Relaxed point defects in PbTiB2O6 (R-3)

Each is one defect in a periodic cell, named by the atoms that it adds and removes. Nearby atoms may have rearranged, and its site needn't be the most stable one. Unless it was free, the lattice is the bulk crystal's, which may come from another functional.

One interstitial Pb atom (B16O48Pb9Ti8, charge +4), loosely relaxed in r2SCAN:
81
Lattice="-4.9362 -8.5497 0 -9.8723 0 0 -4.9362 -2.8499 -10.8135" pbc="T T T"
Pb -14.678 -11.311 -10.774
Pb -17.265 -7.284 -10.775
Pb -12.484 -7.051 -10.776
O -8.726 -9.81 -9.658
O -14.009 -4.641 -9.663
O -6.886 -2.651 -9.66
O -11.367 -8.833 -9.484
O -6.415 -5.429 -9.47
O -11.841 -2.843 -9.486
B -17.273 -10.119 -9.388
B -12.222 -9.899 -9.391
B -14.937 -5.636 -9.39
O -9.366 -6.981 -9.301
B -9.871 -5.7 -9.28
O -11.231 -5.499 -9.302
O -9.016 -4.623 -9.295
O -13.559 -9.627 -9.117
O -16.366 -9.1 -9.111
O -14.503 -6.933 -9.124
Ti -14.807 -8.552 -8.159
Ti -9.981 -8.441 -8.195
Ti -7.447 -4.431 -8.185
Ti -12.196 -4.238 -8.197
B -4.942 -2.851 -7.592
O -10.39 -10.135 -7.459
O -13.463 -3.04 -7.466
O -5.782 -3.926 -7.448
O -11.076 -7.418 -7.054
O -10.764 -3.797 -7.053
O -8.435 -8.204 -7.03
B -7.485 -7.228 -7.021
B -12.389 -7.007 -7.024
O -7.788 -5.884 -7.04
O -12.754 -5.692 -7.031
O -8.43 -3.214 -7.024
B -9.748 -2.869 -7.024
O -14.992 -10.079 -6.822
O -13.394 -7.944 -6.82
O -16.041 -7.627 -6.822
Pb -16.923 -9.801 -5.483
Pb -12.672 -9.759 -5.489
Pb -14.833 -6.089 -5.487
Pb -9.879 -5.7 -5.298
Pb -4.909 -2.841 -5.086
O -6.258 -8.19 -3.88
O -13.841 -7.585 -3.872
O -9.526 -1.326 -3.885
B -14.81 -8.551 -3.778
O -8.971 -7.558 -3.804
O -11.939 -5.556 -3.805
O -8.711 -3.982 -3.809
O -11.242 -8.289 -3.728
O -6.95 -5.588 -3.729
O -11.432 -3.225 -3.741
B -9.904 -8.566 -3.624
B -7.371 -4.287 -3.631
B -12.343 -4.241 -3.628
O -6.462 -3.257 -3.455
O -3.814 -3.966 -3.441
O -4.535 -1.319 -3.435
Ti -12.329 -7.068 -2.669
Ti -7.457 -7.141 -2.669
Ti -9.837 -2.886 -2.671
Ti -4.936 -2.846 -2.129
O -7.788 -8.681 -1.618
O -13.496 -6.008 -1.615
B -9.873 -5.702 -1.558
O -8.331 -2.406 -1.628
O -10.858 -6.659 -1.509
O -8.55 -6.074 -1.512
O -10.209 -4.368 -1.52
O -12.921 -8.626 -1.373
O -5.812 -6.874 -1.371
B -4.948 -5.786 -1.441
O -10.885 -1.599 -1.372
B -7.478 -1.371 -1.442
B -2.387 -1.391 -1.441
O -5.382 -4.477 -1.257
O -3.305 -2.416 -1.25
O -6.132 -1.653 -1.25
Pb -14.809 -8.551 -0.041

One interstitial Pb atom (B16O48Pb9Ti8, charge +2), loosely relaxed in r2SCAN:
81
Lattice="-4.9362 -8.5497 0 -9.8723 0 0 -4.9362 -2.8499 -10.8135" pbc="T T T"
Pb -14.73 -11.342 -10.752
Pb -17.262 -7.246 -10.757
Pb -12.45 -7.111 -10.761
O -11.37 -8.965 -9.489
O -6.318 -5.389 -9.481
O -11.94 -2.795 -9.494
O -8.708 -9.637 -9.409
O -13.857 -4.772 -9.423
O -7.077 -2.741 -9.404
B -17.287 -10.046 -9.292
B -12.295 -9.963 -9.291
O -9.384 -6.992 -9.291
B -14.859 -5.684 -9.292
B -9.879 -5.715 -9.264
O -11.231 -5.506 -9.302
O -9.022 -4.649 -9.288
O -13.616 -9.589 -9.103
O -16.31 -9.081 -9.1
O -14.521 -7.014 -9.096
Ti -9.901 -8.527 -8.236
Ti -12.3 -4.282 -8.245
Ti -7.428 -4.329 -8.242
Ti -14.819 -8.57 -8.095
B -4.943 -2.86 -7.512
O -10.411 -10.153 -7.355
O -5.762 -3.952 -7.366
O -13.459 -3.026 -7.383
O -11.062 -7.455 -7.107
O -7.774 -5.865 -7.095
O -10.795 -3.82 -7.108
O -8.441 -8.174 -6.993
B -7.49 -7.192 -7.006
B -12.355 -7.043 -7.011
O -12.727 -5.725 -7.004
O -8.466 -3.245 -6.99
B -9.791 -2.909 -7.01
O -15.018 -10.109 -6.781
O -13.374 -7.972 -6.775
O -16.047 -7.612 -6.775
Pb -16.967 -9.806 -5.519
Pb -12.648 -9.813 -5.509
Pb -14.818 -6.095 -5.506
Pb -9.869 -5.708 -5.362
Pb -4.901 -2.885 -5.018
O -11.232 -8.27 -3.885
O -6.272 -8.253 -3.905
O -13.877 -7.566 -3.892
O -8.957 -7.579 -3.859
O -7.006 -5.617 -3.914
O -8.722 -3.981 -3.859
O -11.394 -3.285 -3.917
O -9.485 -1.327 -3.904
B -14.812 -8.565 -3.807
O -11.947 -5.594 -3.848
B -9.905 -8.557 -3.687
B -12.309 -4.28 -3.681
B -7.403 -4.32 -3.695
O -3.758 -3.968 -3.377
O -6.467 -3.33 -3.413
O -4.568 -1.312 -3.407
Ti -12.331 -7.148 -2.699
Ti -7.414 -7.121 -2.71
Ti -9.89 -2.875 -2.71
Ti -4.94 -2.862 -2.09
O -12.764 -8.677 -1.61
O -7.769 -8.644 -1.584
O -10.809 -6.725 -1.585
O -5.876 -6.718 -1.627
O -13.47 -6.07 -1.568
O -8.54 -6.013 -1.603
B -9.879 -5.716 -1.64
O -10.287 -4.405 -1.6
O -8.383 -2.435 -1.584
O -11.008 -1.746 -1.628
B -4.919 -5.761 -1.499
B -7.467 -1.434 -1.501
B -2.442 -1.393 -1.501
O -5.284 -4.452 -1.171
O -3.394 -2.358 -1.163
O -6.148 -1.761 -1.182
Pb -14.812 -8.555 -0.04

O in place of one Ti atom (B16O49Pb8Ti7, charge -2), loosely relaxed in r2SCAN:
80
Lattice="-4.9362 -8.5497 0 -9.8723 0 0 -4.9362 -2.8499 -10.8135" pbc="T T T"
Pb -14.733 -2.921 -10.759
O -13.648 -9.755 -9.387
O -12.019 -2.778 -9.375
B -17.28 -9.992 -9.303
O -8.736 -9.613 -9.319
O -16.3 -9.056 -9.337
O -11.402 -8.977 -9.269
O -14.427 -7.046 -9.278
O -11.201 -5.373 -9.305
O -13.901 -4.735 -9.294
B -12.311 -10.016 -9.246
B -14.838 -5.751 -9.22
O -6.297 -5.413 -9.168
O -6.926 -2.771 -9.185
B -9.869 -5.623 -9.101
O -9.402 -6.907 -9.035
O -8.989 -4.578 -9.046
Ti -14.846 -8.6 -8.193
Ti -12.357 -4.253 -8.16
Ti -9.848 -8.538 -8.116
Ti -7.374 -4.305 -8.007
O -15.106 -10.126 -7.085
O -10.347 -10.094 -7.059
O -13.278 -8.137 -7.058
O -15.967 -7.55 -7.07
B -12.37 -7.117 -7.068
O -13.49 -3.081 -7.141
O -11.036 -7.446 -6.981
B -7.404 -7.2 -6.988
O -12.764 -5.802 -7.026
O -10.828 -3.849 -6.992
B -9.831 -2.887 -6.999
B -4.959 -2.837 -7.035
O -8.378 -8.174 -6.914
O -7.748 -5.868 -6.869
O -5.845 -3.867 -6.857
O -8.512 -3.238 -6.82
Pb -12.242 -9.763 -5.45
Pb -14.782 -5.696 -5.362
Pb -9.859 -5.709 -5.45
Pb -2.563 -1.567 -5.329
O -3.714 -3.985 -4.464
O -9.453 -9.689 -4.355
B -9.774 -8.444 -4.035
O -11.125 -8.097 -3.997
B -12.384 -4.285 -3.986
O -6.23 -8.195 -3.87
O -13.775 -7.649 -3.944
O -8.85 -7.41 -3.865
O -11.889 -5.578 -3.893
B -14.78 -8.584 -3.844
O -8.852 -4.059 -3.844
O -6.717 -3.059 -3.79
O -9.503 -1.365 -3.824
O -6.882 -5.432 -3.688
B -7.525 -4.253 -3.73
O -11.499 -3.252 -3.701
Ti -12.248 -7.088 -2.781
Ti -7.336 -7.111 -2.69
O -5.9 -2.993 -2.57
Ti -9.982 -2.863 -2.644
O -6.145 -1.673 -2.065
O -13.42 -6.048 -1.73
B -7.51 -1.433 -1.746
O -12.698 -8.669 -1.588
O -10.731 -6.752 -1.614
O -5.812 -6.766 -1.562
B -9.835 -5.707 -1.589
O -8.37 -2.444 -1.554
O -7.776 -8.579 -1.547
O -8.488 -5.975 -1.54
O -10.276 -4.409 -1.545
O -11.026 -1.719 -1.503
B -4.86 -5.784 -1.381
B -2.492 -1.363 -1.366
O -3.443 -2.186 -0.929
O -5.103 -4.635 -0.745
Pb -2.763 -4.21 -0.099
Pb -4.839 -0.089 -0.054
Pb -7.31 -4.35 -0.005

O in place of one Ti atom (B16O49Pb8Ti7, charge -1, atomic moments summing to 0.9 μB), loosely relaxed in r2SCAN:
80
Lattice="-4.9362 -8.5497 0 -9.8723 0 0 -4.9362 -2.8499 -10.8135" pbc="T T T"
Pb -14.74 -2.941 -10.756
O -12.061 -2.796 -9.415
B -17.323 -10.013 -9.281
O -13.694 -9.774 -9.256
O -8.779 -9.632 -9.317
O -14.47 -7.063 -9.259
O -11.207 -5.388 -9.309
O -13.923 -4.755 -9.274
B -12.343 -10.011 -9.19
O -16.341 -9.08 -9.223
O -11.44 -8.968 -9.229
B -14.869 -5.758 -9.207
O -6.326 -5.416 -9.171
O -6.945 -2.763 -9.184
B -9.872 -5.639 -9.097
O -9.405 -6.923 -9.023
O -8.995 -4.594 -9.048
Ti -12.36 -4.269 -8.182
Ti -14.873 -8.567 -8.15
Ti -9.877 -8.539 -8.085
Ti -7.386 -4.298 -8.021
O -13.474 -3.038 -7.123
O -10.348 -10.078 -7.005
O -13.292 -8.123 -7.02
O -15.958 -7.488 -7.02
O -11.036 -7.436 -6.964
B -7.409 -7.183 -6.957
B -12.37 -7.111 -7.045
O -12.764 -5.794 -7.024
O -10.848 -3.824 -7.035
B -9.88 -2.845 -6.96
B -4.957 -2.819 -7.022
O -15.206 -10.081 -6.867
O -8.349 -8.196 -6.891
O -7.784 -5.855 -6.859
O -5.838 -3.86 -6.884
O -8.549 -3.176 -6.86
Pb -12.357 -9.792 -5.464
Pb -9.845 -5.656 -5.452
Pb -14.763 -5.673 -5.361
Pb -2.565 -1.6 -5.367
O -3.66 -3.905 -4.515
O -9.362 -9.668 -4.278
B -12.33 -4.262 -4.069
B -9.745 -8.393 -4.034
O -11.098 -8.137 -4
O -13.791 -7.633 -3.956
B -14.778 -8.587 -3.865
O -6.243 -8.24 -3.917
O -8.839 -7.359 -3.919
O -11.91 -5.572 -3.901
O -8.766 -4.037 -3.869
O -11.375 -3.253 -3.92
O -6.617 -3.063 -3.789
O -9.458 -1.355 -3.833
O -6.825 -5.439 -3.662
B -7.445 -4.247 -3.727
Ti -12.261 -7.092 -2.79
Ti -7.316 -7.125 -2.7
Ti -9.937 -2.863 -2.675
O -5.856 -2.985 -2.534
O -6.126 -1.661 -2.048
B -7.5 -1.43 -1.759
O -13.417 -6.055 -1.731
O -12.706 -8.669 -1.616
O -7.786 -8.609 -1.598
O -10.732 -6.765 -1.637
O -5.8 -6.809 -1.573
B -9.83 -5.728 -1.628
O -10.274 -4.426 -1.634
O -8.355 -2.45 -1.572
O -11.051 -1.77 -1.587
O -8.482 -6.001 -1.547
B -4.859 -5.815 -1.379
B -2.504 -1.394 -1.408
O -3.45 -2.2 -0.921
O -5.116 -4.679 -0.726
Pb -2.773 -4.212 -0.093
Pb -4.827 -0.123 -0.067
Pb -7.311 -4.356 -0.001

O in place of one B atom (B15O49Pb8Ti8, charge +1), loosely relaxed in r2SCAN:
80
Lattice="-4.9362 -8.5497 0 -9.8723 0 0 -4.9362 -2.8499 -10.8135" pbc="T T T"
Pb -4.939 -2.848 -10.804
O -13.656 -9.631 -9.26
O -16.319 -9.003 -9.261
O -14.444 -7.012 -9.259
O -9.424 -6.996 -9.309
B -9.87 -5.701 -9.283
O -11.214 -5.441 -9.306
O -8.973 -4.668 -9.307
B -17.253 -10.003 -9.198
B -12.323 -9.94 -9.199
O -8.722 -9.686 -9.215
O -11.364 -8.959 -9.24
B -14.84 -5.701 -9.197
O -6.297 -5.363 -9.239
O -13.891 -4.701 -9.215
O -11.948 -2.776 -9.238
O -6.998 -2.715 -9.22
Ti -9.808 -8.473 -8.177
Ti -12.293 -4.365 -8.179
Ti -7.503 -4.26 -8.179
Ti -14.808 -8.552 -8.093
O -4.934 -2.858 -7.422
O -8.317 -8.055 -6.992
O -15.904 -7.398 -6.952
B -12.312 -7.193 -6.995
B -7.358 -7.066 -6.996
O -12.684 -5.866 -6.987
O -8.61 -3.176 -6.993
B -9.945 -2.839 -6.995
O -15.252 -10.072 -6.947
O -10.191 -10.093 -6.877
O -13.264 -8.174 -6.948
O -10.971 -7.524 -6.942
O -7.741 -5.739 -6.94
O -10.901 -3.835 -6.939
O -5.908 -3.778 -6.876
O -13.527 -3.232 -6.874
Pb -7.446 -9.919 -5.355
Pb -14.728 -5.693 -5.351
Pb -9.874 -5.695 -5.376
Pb -7.438 -1.495 -5.357
O -6.282 -8.274 -3.857
O -13.895 -7.522 -3.853
O -8.95 -7.536 -3.856
O -11.924 -5.578 -3.853
O -8.739 -3.985 -3.855
O -9.441 -1.306 -3.855
B -14.808 -8.549 -3.821
B -9.884 -8.546 -3.794
O -11.228 -8.254 -3.84
O -6.981 -5.6 -3.844
B -12.33 -4.261 -3.793
B -7.397 -4.287 -3.796
O -3.8 -3.97 -3.798
O -6.473 -3.271 -3.799
O -11.404 -3.245 -3.843
O -4.533 -1.307 -3.798
Ti -12.358 -7.125 -2.706
Ti -7.389 -7.136 -2.709
Ti -4.938 -2.854 -2.662
Ti -9.864 -2.835 -2.71
O -12.75 -8.653 -1.553
O -7.812 -8.671 -1.558
O -10.817 -6.696 -1.572
O -5.874 -6.718 -1.556
O -13.475 -5.996 -1.555
O -8.538 -6.023 -1.574
B -9.872 -5.702 -1.623
B -4.945 -5.699 -1.58
O -10.256 -4.385 -1.572
O -8.328 -2.432 -1.557
O -10.991 -1.731 -1.558
B -7.398 -1.419 -1.58
B -2.465 -1.436 -1.583
O -5.361 -4.391 -1.522
O -3.39 -2.449 -1.524
O -6.058 -1.71 -1.524
Pb -9.868 -8.478 -0.054
Pb -12.279 -4.31 -0.058
Pb -7.462 -4.32 -0.051

O in place of one B atom (B15O49Pb8Ti8, charge +3), loosely relaxed in r2SCAN:
80
Lattice="-4.9362 -8.5497 0 -9.8723 0 0 -4.9362 -2.8499 -10.8135" pbc="T T T"
Pb -9.865 -11.39 -10.796
Pb -17.262 -7.174 -10.778
O -11.406 -8.95 -9.26
O -9.387 -7.076 -9.254
B -9.801 -5.791 -9.259
O -11.15 -5.481 -9.333
O -13.816 -4.728 -9.299
O -8.919 -4.724 -9.298
O -16.382 -8.997 -9.207
O -14.413 -7.041 -9.184
B -14.766 -5.716 -9.187
O -6.238 -5.361 -9.208
O -11.944 -2.781 -9.207
O -7.007 -2.722 -9.155
B -17.306 -10.026 -9.108
B -12.345 -9.949 -9.144
O -13.687 -9.658 -9.136
O -8.772 -9.763 -9.024
Ti -12.186 -4.411 -8.239
Ti -7.468 -4.31 -8.202
Ti -14.885 -8.573 -8.075
Ti -9.933 -8.592 -7.994
O -4.843 -3.122 -7.403
O -11.011 -7.287 -7.017
O -12.821 -5.827 -7.031
O -10.718 -3.88 -7.046
O -15.274 -10.078 -6.886
O -15.953 -7.425 -6.932
B -12.361 -7.125 -6.935
B -7.411 -7.084 -6.946
O -7.773 -5.744 -6.946
O -5.751 -4.005 -6.948
B -9.849 -2.812 -6.926
O -8.383 -8.057 -6.847
O -13.53 -3.286 -6.826
O -8.466 -3.021 -6.793
O -10.622 -9.782 -6.695
O -13.24 -8.183 -6.701
Pb -12.352 -9.933 -5.385
Pb -7.45 -9.925 -5.375
Pb -9.876 -5.72 -5.402
Pb -14.74 -5.785 -5.298
O -6.55 -3.15 -4.133
O -9.322 -1.327 -4.125
O -11.287 -8.348 -4.006
B -14.774 -8.593 -3.923
B -9.912 -8.57 -3.882
O -6.263 -8.36 -3.942
O -6.968 -5.526 -3.865
B -7.425 -4.226 -3.941
O -8.773 -3.993 -3.894
O -3.816 -3.955 -3.865
O -11.408 -3.251 -3.925
O -4.498 -1.31 -3.877
O -13.912 -7.543 -3.775
O -9.014 -7.532 -3.832
O -11.967 -5.589 -3.847
B -12.344 -4.26 -3.845
Ti -12.395 -7.099 -2.681
Ti -7.413 -7.108 -2.74
Ti -9.852 -2.914 -2.73
Ti -4.869 -2.826 -2.711
B -9.87 -5.721 -1.651
O -8.319 -2.425 -1.686
O -10.958 -1.698 -1.668
B -7.391 -1.414 -1.656
B -2.428 -1.415 -1.663
O -7.794 -8.659 -1.611
O -12.73 -8.649 -1.551
O -10.804 -6.725 -1.602
O -5.879 -6.705 -1.63
O -8.533 -6.033 -1.589
B -4.965 -5.68 -1.637
O -10.263 -4.4 -1.614
O -5.383 -4.369 -1.637
O -3.368 -2.436 -1.602
O -6.047 -1.704 -1.634
O -13.487 -5.983 -1.534
Pb -9.871 -8.508 -0.1
Pb -7.43 -4.356 -0.041

O in place of one B atom (B15O49Pb8Ti8, charge -1), loosely relaxed in r2SCAN:
80
Lattice="-4.9362 -8.5497 0 -9.8723 0 0 -4.9362 -2.8499 -10.8135" pbc="T T T"
Pb -14.752 -11.37 -10.753
Pb -4.953 -2.83 -10.681
O -8.678 -9.528 -9.462
B -17.246 -9.939 -9.292
O -16.268 -8.979 -9.315
O -11.371 -8.965 -9.3
O -9.435 -6.947 -9.329
B -9.842 -5.626 -9.281
O -11.202 -5.388 -9.33
O -13.845 -4.718 -9.288
O -8.963 -4.604 -9.277
B -12.323 -9.959 -9.175
O -13.659 -9.635 -9.222
O -14.427 -7.009 -9.245
B -14.815 -5.692 -9.175
O -11.989 -2.724 -9.233
O -6.254 -5.342 -9.102
O -6.985 -2.71 -9.122
Ti -9.805 -8.468 -8.243
Ti -12.308 -4.339 -8.162
Ti -14.811 -8.523 -8.067
Ti -7.391 -4.259 -7.922
O -4.68 -2.703 -7.718
O -8.259 -8.256 -7.053
O -10.08 -10.086 -7.049
O -15.375 -10.034 -6.963
O -13.259 -8.186 -6.969
O -10.957 -7.54 -6.987
O -15.95 -7.325 -6.991
B -12.302 -7.21 -7.019
B -7.442 -7.145 -7.047
O -12.66 -5.883 -7.036
O -8.045 -5.924 -7.047
O -8.688 -3.084 -6.954
B -10.01 -2.789 -6.979
O -10.913 -3.83 -6.913
O -13.496 -3.273 -6.921
O -6.406 -3.999 -6.466
Pb -4.94 -5.517 -5.458
Pb -7.165 -1.773 -5.539
Pb -9.903 -5.695 -5.386
Pb -2.584 -1.426 -5.412
O -6.276 -8.313 -3.855
O -8.916 -7.564 -3.877
O -6.96 -5.624 -3.861
O -9.434 -1.344 -3.854
B -14.792 -8.583 -3.821
B -9.889 -8.534 -3.794
O -11.215 -8.207 -3.842
O -13.898 -7.551 -3.802
O -11.971 -5.572 -3.845
B -12.349 -4.258 -3.771
B -7.401 -4.326 -3.774
O -8.74 -4.031 -3.843
O -3.813 -3.927 -3.787
O -11.401 -3.263 -3.81
O -4.591 -1.315 -3.798
O -6.491 -3.296 -3.698
Ti -7.354 -7.158 -2.715
Ti -12.365 -7.146 -2.726
Ti -9.851 -2.821 -2.708
Ti -4.942 -2.832 -2.62
O -10.804 -6.694 -1.582
O -5.841 -6.711 -1.576
O -13.449 -5.953 -1.558
O -8.513 -6.029 -1.588
B -9.856 -5.711 -1.614
B -4.92 -5.688 -1.575
B -7.397 -1.398 -1.554
B -2.441 -1.43 -1.559
O -7.778 -8.663 -1.531
O -12.757 -8.643 -1.52
O -10.224 -4.386 -1.544
O -5.351 -4.38 -1.487
O -8.312 -2.428 -1.545
O -3.385 -2.429 -1.509
O -10.977 -1.742 -1.528
O -6.052 -1.69 -1.487
Pb -12.28 -4.301 -0.018
Pb -7.464 -4.281 -0.043

O in place of one B atom (B15O49Pb8Ti8, charge -3), loosely relaxed in r2SCAN:
80
Lattice="-4.9362 -8.5497 0 -9.8723 0 0 -4.9362 -2.8499 -10.8135" pbc="T T T"
Pb -7.454 -7.099 -10.747
Pb -12.251 -7.013 -10.728
Pb -9.855 -2.923 -10.723
Pb -4.935 -2.874 -10.689
O -6.28 -5.388 -9.452
O -13.849 -4.739 -9.377
O -11.916 -2.731 -9.37
B -17.273 -9.976 -9.273
O -8.737 -9.68 -9.323
O -16.346 -8.955 -9.251
O -11.427 -8.912 -9.328
O -14.427 -7.032 -9.268
O -9.394 -6.969 -9.311
B -14.821 -5.71 -9.319
B -9.81 -5.664 -9.26
O -11.146 -5.361 -9.34
O -8.884 -4.637 -9.27
B -12.331 -9.939 -9.236
O -13.683 -9.675 -9.244
O -6.951 -2.688 -9.237
Ti -9.898 -8.622 -8.064
Ti -14.801 -8.547 -8.108
Ti -12.398 -4.187 -8.059
Ti -7.306 -4.239 -8.024
O -5.534 -4.287 -7.382
O -10.987 -7.253 -7.062
O -7.867 -5.859 -7.059
O -8.532 -3.008 -7.058
B -9.879 -2.839 -7.061
O -15.318 -10.101 -7.011
O -8.287 -8.175 -6.991
O -13.227 -8.138 -7.014
O -15.917 -7.401 -6.972
B -12.339 -7.077 -7.047
B -7.397 -7.142 -7.041
O -12.816 -5.792 -6.984
O -10.671 -3.953 -7.036
O -13.136 -3.083 -6.966
O -10.361 -9.827 -6.922
O -6.373 -3.816 -6.297
Pb -9.875 -5.7 -5.496
Pb -7.213 -1.535 -5.531
Pb -2.602 -1.474 -5.516
Pb -14.765 -5.719 -5.38
O -11.179 -8.207 -3.871
O -13.831 -7.57 -3.891
O -11.961 -5.588 -3.907
O -8.739 -3.968 -3.901
O -11.406 -3.28 -3.884
O -9.503 -1.322 -3.858
B -14.791 -8.552 -3.825
B -9.856 -8.539 -3.792
O -6.239 -8.192 -3.82
O -8.895 -7.569 -3.84
O -6.994 -5.586 -3.822
B -12.343 -4.273 -3.824
B -7.412 -4.283 -3.771
O -3.81 -3.952 -3.805
O -4.568 -1.321 -3.785
O -6.49 -3.272 -3.674
Ti -12.323 -7.127 -2.727
Ti -7.374 -7.126 -2.684
Ti -9.867 -2.836 -2.744
Ti -4.938 -2.846 -2.65
O -12.734 -8.651 -1.591
O -10.801 -6.689 -1.594
O -13.461 -6.012 -1.614
O -8.522 -6.014 -1.561
B -9.853 -5.693 -1.615
B -4.919 -5.705 -1.57
O -10.244 -4.379 -1.608
O -8.33 -2.42 -1.599
O -10.992 -1.739 -1.592
B -7.404 -1.413 -1.602
B -2.447 -1.421 -1.582
O -7.776 -8.658 -1.534
O -5.86 -6.695 -1.522
O -5.295 -4.382 -1.478
O -3.399 -2.411 -1.504
O -6.065 -1.724 -1.492

O in place of one B atom (B15O49Pb8Ti8, charge +2, atomic moments summing to 0.9 μB), loosely relaxed in r2SCAN:
80
Lattice="-4.9362 -8.5497 0 -9.8723 0 0 -4.9362 -2.8499 -10.8135" pbc="T T T"
Pb -4.922 -2.834 -10.757
Pb -7.418 -7.183 -10.736
O -13.769 -4.774 -9.395
O -9.391 -7.083 -9.28
B -9.793 -5.796 -9.262
O -11.133 -5.459 -9.342
O -8.898 -4.734 -9.286
B -12.362 -9.953 -9.154
O -13.706 -9.676 -9.17
O -16.397 -8.996 -9.202
O -11.429 -8.951 -9.246
O -14.424 -7.061 -9.209
B -14.746 -5.729 -9.222
O -6.204 -5.339 -9.189
O -11.954 -2.776 -9.231
O -7.018 -2.725 -9.17
B -17.327 -10.022 -9.113
O -8.789 -9.766 -9.027
Ti -12.202 -4.404 -8.242
Ti -7.449 -4.308 -8.184
Ti -14.884 -8.581 -8.073
Ti -9.972 -8.608 -7.93
O -4.827 -3.245 -7.536
O -11.025 -7.214 -7.074
O -12.889 -5.823 -7.058
O -10.717 -3.885 -7.056
B -12.377 -7.1 -6.976
O -15.252 -10.091 -6.924
O -8.409 -8.043 -6.853
O -15.968 -7.448 -6.932
B -7.423 -7.091 -6.947
O -7.763 -5.746 -6.932
O -5.802 -3.932 -6.892
O -13.515 -3.333 -6.886
B -9.838 -2.824 -6.94
O -8.461 -3.043 -6.788
O -10.659 -9.747 -6.658
O -13.232 -8.181 -6.741
Pb -12.346 -9.938 -5.387
Pb -7.447 -9.922 -5.374
Pb -9.873 -5.728 -5.416
Pb -14.747 -5.742 -5.338
O -6.553 -3.143 -4.088
O -9.311 -1.299 -4.144
O -11.28 -8.335 -3.988
B -14.76 -8.562 -3.923
B -9.906 -8.565 -3.863
O -6.244 -8.336 -3.9
B -7.429 -4.22 -3.919
O -8.78 -3.998 -3.894
O -3.811 -3.951 -3.859
O -11.402 -3.257 -3.897
O -13.89 -7.515 -3.799
O -8.999 -7.532 -3.829
O -11.961 -5.589 -3.845
O -6.969 -5.519 -3.844
B -12.339 -4.261 -3.832
O -4.509 -1.307 -3.847
Ti -12.38 -7.099 -2.682
Ti -7.394 -7.115 -2.731
Ti -9.863 -2.929 -2.714
Ti -4.877 -2.816 -2.701
O -8.321 -2.423 -1.697
O -10.958 -1.707 -1.653
B -7.396 -1.414 -1.653
O -7.786 -8.659 -1.596
O -12.736 -8.648 -1.559
O -10.794 -6.733 -1.595
O -5.869 -6.706 -1.61
O -8.519 -6.036 -1.571
B -9.855 -5.732 -1.637
B -4.957 -5.681 -1.627
O -10.248 -4.41 -1.606
O -5.373 -4.372 -1.632
O -3.372 -2.432 -1.591
O -6.053 -1.707 -1.612
B -2.427 -1.417 -1.65
O -13.479 -5.983 -1.53
Pb -9.869 -8.518 -0.083
Pb -7.405 -4.34 -0.002

O in place of one B atom (B15O49Pb8Ti8, charge -2, atomic moments summing to 0.9 μB), loosely relaxed in r2SCAN:
80
Lattice="-4.9362 -8.5497 0 -9.8723 0 0 -4.9362 -2.8499 -10.8135" pbc="T T T"
Pb -7.486 -7.146 -10.756
Pb -12.307 -7.084 -10.735
Pb -9.869 -2.935 -10.696
Pb -14.772 -2.839 -10.722
O -8.639 -9.434 -9.63
B -17.25 -9.886 -9.33
O -16.245 -8.944 -9.271
O -9.532 -7 -9.32
B -9.927 -5.661 -9.273
O -6.282 -5.493 -9.305
O -11.257 -5.368 -9.349
O -8.959 -4.705 -9.323
O -6.986 -2.777 -9.278
B -12.342 -10.03 -9.221
O -13.68 -9.728 -9.232
O -11.427 -8.997 -9.243
O -14.325 -7.016 -9.184
B -14.804 -5.718 -9.191
O -13.932 -4.663 -9.187
O -12.031 -2.671 -9.228
Ti -9.844 -8.538 -8.204
Ti -14.765 -8.568 -8.071
Ti -7.291 -4.329 -8.026
Ti -12.409 -4.18 -7.984
O -9.934 -10.497 -7.736
O -8.264 -8.319 -7.092
O -10.94 -7.305 -7.064
O -7.959 -5.978 -7.054
O -10.631 -3.969 -7.081
O -15.19 -10.14 -6.955
O -13.181 -8.193 -6.977
O -15.929 -7.451 -6.951
B -7.414 -7.227 -7.049
B -12.301 -7.129 -7.031
O -12.773 -5.849 -6.966
B -9.795 -2.896 -7.029
O -6.011 -4.178 -6.885
O -8.451 -3.135 -6.925
O -10.353 -9.813 -6.682
O -13.126 -3.264 -6.681
Pb -9.858 -5.712 -5.503
Pb -4.88 -5.543 -5.478
Pb -12.339 -1.535 -5.412
Pb -7.564 -1.501 -5.262
O -11.2 -8.268 -3.878
O -13.827 -7.634 -3.883
O -11.957 -5.605 -3.896
B -14.818 -8.563 -3.775
B -9.863 -8.563 -3.805
O -8.924 -7.566 -3.841
O -7.02 -5.587 -3.8
B -12.343 -4.296 -3.798
B -7.411 -4.279 -3.767
O -3.8 -3.96 -3.778
O -8.742 -3.942 -3.811
O -11.4 -3.296 -3.831
O -6.472 -3.273 -3.811
O -9.541 -1.352 -3.824
O -4.527 -1.331 -3.806
O -6.259 -8.215 -3.736
Ti -12.349 -7.126 -2.737
Ti -7.421 -7.12 -2.665
Ti -4.931 -2.851 -2.669
Ti -9.904 -2.881 -2.642
O -13.502 -6.002 -1.68
O -12.758 -8.666 -1.565
O -10.84 -6.712 -1.581
B -9.899 -5.72 -1.577
B -4.962 -5.701 -1.601
B -7.418 -1.423 -1.572
B -2.48 -1.416 -1.55
O -7.833 -8.66 -1.503
O -5.9 -6.692 -1.486
O -8.567 -6.019 -1.534
O -10.292 -4.395 -1.522
O -5.345 -4.379 -1.525
O -8.352 -2.433 -1.514
O -3.414 -2.426 -1.514
O -11.016 -1.726 -1.537
O -6.08 -1.734 -1.543
